Relaxed structures from a DFT study of Al substituting for Sc at the coincidence interface of Al3Sc(111) with Ta-terminated WC-type TaN(0001)

They can include metastable forms and reference structures, such as a clean host or a free molecule. Learned potentials proposed many of the starting structures, and made any amorphous part.

A slab (Al54N36Sc18Ta48), relaxed in r2SCAN with the first 36 atoms held:
156
Lattice="8.6688 5.0049 0 -8.6688 5.0049 0 0 0 36.1" pbc="T T F"
N -0.005 0.007 13.74
N -4.333 2.506 13.737
N -1.443 2.498 13.74
N 1.446 2.506 13.737
N -5.771 5.012 13.74
N -2.895 5.012 13.74
N 0.008 5.012 13.74
N 2.885 5.012 13.74
N 5.788 5.012 13.74
N -4.333 7.503 13.74
N -1.443 7.511 13.737
N 1.446 7.503 13.74
Ta -1.443 0.837 15.244
Ta 1.446 0.835 15.197
Ta -5.78 3.341 15.197
Ta -2.886 3.341 15.197
Ta -0.001 3.341 15.197
Ta 2.894 3.341 15.197
Ta 5.779 3.341 15.197
Ta -4.333 5.842 15.244
Ta -1.443 5.84 15.197
Ta 1.447 5.842 15.244
Ta 4.336 5.84 15.197
Ta 0.004 8.346 15.197
Al -1.443 2.571 17.52
Al 4.336 2.571 17.52
Al -8.611 4.976 17.52
Al -5.834 4.976 17.52
Al -2.831 4.976 17.52
Al -0.055 4.976 17.52
Al 2.948 4.976 17.52
Al 5.724 4.976 17.52
Al 1.446 7.576 17.52
Sc -4.333 2.506 17.713
Sc 1.446 2.506 17.713
Sc -1.443 7.511 17.713
Ta -1.444 0.838 6.499
Ta 1.446 0.838 6.499
Ta -5.778 3.34 6.499
Ta -2.888 3.34 6.499
Ta 0.001 3.34 6.499
Ta 2.891 3.34 6.499
Ta 5.78 3.34 6.499
Ta -4.333 5.843 6.499
Ta -1.444 5.843 6.499
Ta 1.446 5.843 6.499
Ta 4.336 5.843 6.499
Ta 0.001 8.345 6.499
N 0.001 0.004 7.973
N -4.333 2.506 7.973
N -1.443 2.506 7.973
N 1.446 2.506 7.973
N 4.336 2.506 7.973
N -5.778 5.009 7.973
N -2.888 5.009 7.973
N 0.001 5.009 7.973
N 2.891 5.009 7.973
N 5.781 5.009 7.973
N -1.443 7.511 7.973
N 1.446 7.511 7.973
Ta -1.443 0.838 9.397
Ta 1.446 0.838 9.396
Ta -5.778 3.34 9.396
Ta -2.888 3.34 9.396
Ta 0.001 3.34 9.396
Ta 2.891 3.34 9.396
Ta 5.781 3.34 9.396
Ta -4.333 5.843 9.397
Ta -1.444 5.843 9.396
Ta 1.446 5.843 9.397
Ta 4.336 5.843 9.396
Ta 0.001 8.345 9.396
N 0 0.004 10.852
N -4.333 2.506 10.851
N -1.443 2.505 10.852
N 1.446 2.506 10.851
N 4.336 2.505 10.852
N -5.777 5.009 10.852
N -2.889 5.009 10.852
N 0.002 5.009 10.852
N 2.89 5.009 10.852
N 5.782 5.009 10.852
N -1.443 7.511 10.851
N 1.446 7.51 10.852
Ta -1.443 0.838 12.307
Ta 1.446 0.838 12.302
Ta -5.778 3.34 12.302
Ta -2.888 3.34 12.302
Ta 0.001 3.34 12.302
Ta 2.891 3.34 12.302
Ta 5.781 3.34 12.302
Ta -4.333 5.843 12.307
Ta -1.444 5.843 12.302
Ta 1.446 5.843 12.307
Ta 4.336 5.843 12.302
Ta 0.001 8.345 12.302
Sc -1.444 0.837 19.963
Al -5.795 3.351 20.004
Al -2.871 3.352 20.003
Al -0.016 3.351 20.004
Al 2.908 3.352 20.003
Al 5.763 3.351 20.004
Al -7.223 5.82 20.001
Sc -4.333 5.842 19.963
Al -1.444 5.82 20.001
Sc 1.446 5.842 19.963
Al 4.335 5.82 20.001
Al 0.019 8.357 20.003
Al -2.887 1.672 22.372
Al -0.004 1.672 22.372
Al 2.892 1.672 22.372
Sc -7.225 4.176 22.351
Al -4.335 4.181 22.371
Sc -1.445 4.176 22.351
Al 1.444 4.181 22.371
Sc 4.334 4.176 22.351
Al 7.224 4.181 22.371
Al -2.894 6.677 22.372
Al 0.002 6.677 22.372
Al 2.885 6.677 22.372
Al -0.001 0.008 24.732
Sc -4.337 2.512 24.744
Al -1.447 2.512 24.734
Sc 1.442 2.512 24.744
Al 4.332 2.512 24.733
Al -5.782 5.013 24.732
Al -2.89 5.013 24.733
Al -0.003 5.013 24.732
Al 2.889 5.013 24.732
Al 5.777 5.012 24.732
Sc -1.447 7.516 24.744
Al 1.442 7.517 24.733
Sc -1.45 0.846 27.07
Al 1.44 0.878 27.135
Al -5.759 3.334 27.137
Al -2.92 3.333 27.139
Al 0.02 3.334 27.138
Al 2.86 3.333 27.138
Sc -4.34 5.851 27.07
Al -1.449 5.883 27.136
Sc 1.44 5.851 27.07
Al 4.33 5.883 27.135
Al -2.87 8.339 27.137
Al -0.03 8.338 27.138
Sc -7.231 4.188 29.42
Sc -1.452 4.188 29.421
Sc 4.328 4.188 29.42
Al -2.922 1.7 29.59
Al 0.019 1.7 29.594
Al 2.857 1.7 29.588
Al -4.341 4.158 29.592
Al 1.438 4.158 29.592
Al -2.871 6.705 29.594
Al -0.033 6.705 29.59
Al 2.909 6.705 29.593
Al -1.451 9.163 29.591
